Relaxed structures: P42/mnm TiO2(110) on F-43m CdSe(110)

4 cells of TiO2(110) on 3 of CdSe(110), with [001] along [001]; the film is strained by +3.3% and −0.1% in the plane and −0.9% along its normal. The learned potential PET-MAD placed the film on the substrate, for up to three pairs of terminations. DFT then relaxed up to 6 Å on each side of the interface, with the rest of the substrate held and the rest of the film rigid, and the same atoms of each slab alone.

The strained slab of P42/mnm TiO2(110) alone (96 O and 48 Ti atoms), relaxed in r2SCAN+rVV10:
144
Lattice="0 6.1109 0 -12.9632 0 0 0 0 32" pbc="T T F"
O -9.75 2.683 6.743
O -3.268 2.684 6.743
O -9.75 5.739 6.743
O -3.268 5.739 6.742
O -11.781 1.14 7.837
O -7.724 1.14 7.849
O -5.299 1.14 7.837
O -1.242 1.14 7.849
Ti -9.755 1.204 7.763
Ti -3.273 1.204 7.763
O -11.78 4.196 7.837
O -7.723 4.195 7.849
O -5.299 4.196 7.837
O -1.242 4.195 7.849
Ti -9.754 4.26 7.763
Ti -3.273 4.26 7.763
Ti -6.514 2.65 8.142
Ti -0.034 2.65 8.142
Ti -6.509 5.706 8.142
Ti -0.026 5.705 8.142
O -9.752 2.618 9.253
O -3.27 2.618 9.252
O -9.753 5.673 9.253
O -3.271 5.673 9.253
O -6.496 2.641 9.93
O -0.015 2.641 9.93
O -6.495 5.697 9.93
O -0.014 5.697 9.93
Ti -9.637 2.644 11.082
Ti -3.155 2.644 11.082
Ti -9.636 5.7 11.083
Ti -3.154 5.7 11.083
O -11.038 1.103 11.194
O -8.453 1.107 11.176
O -4.556 1.103 11.194
O -1.972 1.107 11.175
O -11.038 4.158 11.194
O -8.453 4.163 11.176
O -4.556 4.158 11.193
O -1.972 4.163 11.175
Ti -12.868 1.106 11.285
Ti -6.386 1.106 11.285
Ti -12.868 4.161 11.285
Ti -6.386 4.161 11.285
O -6.504 2.633 12.436
O -0.023 2.633 12.436
O -6.504 5.689 12.436
O -0.023 5.689 12.436
O -9.741 2.633 13.144
O -3.26 2.633 13.144
O -9.741 5.689 13.144
O -3.26 5.689 13.144
O -11.721 1.111 14.397
Ti -9.742 1.106 14.398
O -7.766 1.1 14.398
O -5.239 1.111 14.397
Ti -3.26 1.106 14.398
O -1.284 1.1 14.398
Ti -6.502 2.634 14.398
Ti -0.02 2.634 14.398
O -11.721 4.166 14.397
Ti -9.742 4.161 14.398
O -7.766 4.156 14.398
O -5.239 4.166 14.397
Ti -3.26 4.161 14.398
O -1.284 4.156 14.398
Ti -6.502 5.689 14.398
Ti -0.02 5.689 14.398
O -9.745 2.633 15.65
O -3.264 2.633 15.65
O -9.745 5.689 15.65
O -3.264 5.689 15.65
O -6.501 2.633 16.358
O -0.019 2.633 16.358
O -6.501 5.689 16.358
O -0.019 5.689 16.358
O -11.007 1.1 17.612
O -8.48 1.111 17.611
Ti -6.501 1.106 17.612
O -4.525 1.1 17.612
O -1.998 1.111 17.611
Ti -0.02 1.106 17.612
Ti -9.742 2.634 17.612
Ti -3.261 2.634 17.612
O -11.007 4.156 17.612
O -8.48 4.166 17.611
Ti -6.501 4.161 17.612
O -4.525 4.156 17.612
O -1.998 4.166 17.611
Ti -0.02 4.161 17.612
Ti -9.742 5.689 17.612
Ti -3.261 5.689 17.612
O -6.504 2.633 18.865
O -0.023 2.633 18.865
O -6.504 5.689 18.865
O -0.023 5.689 18.865
O -9.741 2.633 19.573
O -3.26 2.633 19.573
O -9.741 5.689 19.573
O -3.26 5.689 19.573
Ti -9.608 1.109 20.716
Ti -3.127 1.109 20.716
Ti -9.608 4.164 20.716
Ti -3.127 4.164 20.716
O -11.692 1.104 20.841
O -7.795 1.101 20.826
O -5.211 1.104 20.841
O -1.314 1.101 20.826
O -11.692 4.16 20.841
O -7.795 4.156 20.826
O -5.211 4.16 20.841
O -1.314 4.156 20.826
Ti -12.861 2.642 20.932
Ti -6.38 2.642 20.932
Ti -12.861 5.698 20.932
Ti -6.38 5.698 20.932
O -9.736 2.634 22.071
O -3.254 2.634 22.071
O -9.736 5.69 22.071
O -3.254 5.69 22.071
O -6.511 2.624 22.762
O -0.03 2.624 22.762
O -6.511 5.679 22.762
O -0.03 5.679 22.762
Ti -9.753 2.641 23.853
Ti -3.272 2.641 23.853
Ti -9.753 5.696 23.853
Ti -3.272 5.696 23.853
O -10.962 1.108 24.151
O -8.534 1.109 24.163
Ti -6.517 1.134 24.246
O -4.48 1.108 24.151
O -2.053 1.109 24.163
Ti -0.036 1.134 24.246
O -10.962 4.164 24.151
O -8.534 4.165 24.163
Ti -6.517 4.189 24.246
O -4.48 4.164 24.151
O -2.053 4.165 24.163
Ti -0.036 4.189 24.246
O -6.505 2.643 25.266
O -0.024 2.643 25.266
O -6.505 5.698 25.266
O -0.024 5.698 25.266
